Relaxed surfaces of Mg3TeO6 (R-3)

Miller indices refer to the conventional cell with roughly a = 8.6 Å, c = 10.3 Å. A slab's termination, or an adsorbate's site, needn't be the most stable one. Unless it was free, the lattice is the bulk crystal's, which may come from another functional.

A (11-20) slab (18 Mg, 36 O and 6 Te atoms), relaxed in r2SCAN:
60
Lattice="6.0412 0 0 -0.1617 8.4846 0 0 0 27.1376" pbc="T T F"
Mg 1.4 1.844 7.637
O 2.522 3.276 7.595
O 5.281 7.33 7.844
O 5.674 1.612 8.348
O 2.272 5.838 8.263
Mg 3.281 7.435 8.322
O 1.862 0.185 8.573
Mg 0.242 5.612 8.607
O 4.755 4.422 8.715
Te 2.93 4.25 9.145
Te 5.869 8.466 9.268
O 1.115 4.179 9.85
Mg 5.554 2.958 10
O 4.073 8.289 9.961
O 3.428 2.69 10.211
O 0.191 6.856 10.23
Mg 2.646 0.887 10.629
O 0.577 1.087 10.715
O 3.289 5.235 10.82
Mg 4.385 6.834 11.428
Mg 1.433 5.84 11.478
O 2.449 7.515 11.975
O 5.431 3.159 12.066
Mg 3.334 3.44 12.2
O 2.562 1.587 12.573
O 5.661 5.904 12.672
Mg 0.294 1.329 12.75
O 1.738 4.429 12.995
O 4.682 8.461 12.961
Te 3.021 0 13.569
Te -0.081 4.242 13.569
O 4.142 4.056 14.142
O 1.197 0.024 14.177
Mg 5.586 7.155 14.387
O 0.218 2.58 14.466
O 3.318 6.897 14.565
Mg 2.545 5.045 14.938
O 0.449 5.325 15.071
O 3.43 0.969 15.162
Mg 1.495 1.65 15.71
Mg 4.446 2.645 15.659
O 2.59 3.25 16.317
O 5.303 7.397 16.423
Mg 3.234 7.598 16.508
O 5.688 1.629 16.907
O 2.451 5.795 16.927
Mg 0.326 5.527 17.138
O 1.807 0.195 17.176
O 4.764 4.306 17.288
Te 0.011 0.019 17.869
Te 2.95 4.235 17.993
O 1.124 4.063 18.423
Mg 5.637 2.872 18.531
O 4.018 8.299 18.565
Mg 2.598 1.049 18.816
O 0.206 6.872 18.79
O 3.607 2.646 18.875
O 0.599 1.154 19.293
O 3.357 5.209 19.543
Mg 4.48 6.641 19.5

A (11-20) slab (30 Mg, 60 O and 10 Te atoms), relaxed in r2SCAN with the first 38 atoms held:
100
Lattice="6.0412 0 0 -0.1617 8.4846 0 0 0 35.7381" pbc="T T F"
O 1.201 0.013 14.186
O 4.144 4.049 14.153
Mg 5.577 7.159 14.363
O 0.224 2.579 14.475
O 3.331 6.909 14.562
Mg 2.538 5.079 14.884
O 0.446 5.329 15.059
O 3.427 0.967 15.179
Mg 4.472 2.622 15.677
Mg 1.489 1.62 15.76
O 2.534 3.276 16.259
O 5.353 7.398 16.379
Mg 3.261 7.648 16.554
O 2.467 5.818 16.876
O 5.737 1.663 16.963
Mg 0.222 5.567 17.075
O 1.817 0.193 17.285
O 4.759 4.23 17.252
Te 0 0 17.869
Te 2.94 4.242 17.869
O 1.12 4.255 18.486
O 4.063 8.292 18.453
Mg 5.658 2.917 18.663
O 0.143 6.822 18.775
O 3.412 2.667 18.862
Mg 2.619 0.837 19.184
O 0.527 1.087 19.359
O 3.346 5.209 19.479
Mg 4.391 6.865 19.978
Mg 1.408 5.862 20.061
O 2.453 7.518 20.56
O 5.434 3.155 20.679
Mg 3.342 3.405 20.854
O 2.548 1.575 21.177
O 5.656 5.905 21.263
Mg 0.302 1.325 21.376
O 1.736 4.435 21.586
O 4.678 8.472 21.552
Mg 1.398 1.844 7.637
O 2.522 3.275 7.595
O 5.279 7.331 7.844
O 5.672 1.614 8.348
O 2.27 5.838 8.262
Mg 3.279 7.436 8.321
O 1.859 0.185 8.571
Mg 0.24 5.613 8.606
O 4.753 4.422 8.716
Te 2.927 4.25 9.146
Te 5.868 8.467 9.268
O 1.112 4.179 9.849
Mg 5.552 2.957 10
O 4.071 8.29 9.96
O 3.426 2.69 10.213
O 0.189 6.857 10.229
Mg 2.645 0.885 10.633
O 0.577 1.087 10.715
O 3.286 5.236 10.819
Mg 4.38 6.835 11.424
Mg 1.429 5.842 11.475
O 2.449 7.518 11.978
O 5.429 3.153 12.068
Mg 3.333 3.436 12.201
O 2.556 1.589 12.578
O 5.654 5.897 12.664
Mg 0.302 1.331 12.758
O 1.735 4.432 12.988
O 4.681 8.474 12.958
Te 3.021 0.004 13.575
Te 5.956 4.235 13.569
Te -0.077 4.249 22.169
Te 2.859 8.481 22.163
O 1.198 0.01 22.781
O 4.145 4.052 22.75
Mg 5.577 7.154 22.98
O 0.226 2.588 23.074
O 3.324 6.896 23.16
Mg 2.547 5.048 23.537
O 0.451 5.332 23.67
O 3.431 0.967 23.76
Mg 1.5 1.649 24.314
Mg 4.45 2.642 24.263
O 2.594 3.249 24.919
O 5.303 7.398 25.023
Mg 3.235 7.599 25.105
O 5.69 1.628 25.509
O 2.454 5.795 25.525
Mg 0.327 5.528 25.738
O 1.809 0.195 25.778
O 4.767 4.305 25.889
Te 0.012 0.018 26.47
Te 2.952 4.235 26.593
O 1.127 4.063 27.022
Mg 5.64 2.872 27.132
O 4.02 8.3 27.167
Mg 2.6 1.049 27.417
O 0.207 6.871 27.39
O 3.609 2.647 27.476
O 0.601 1.153 27.894
O 3.358 5.209 28.143
Mg 4.481 6.641 28.101
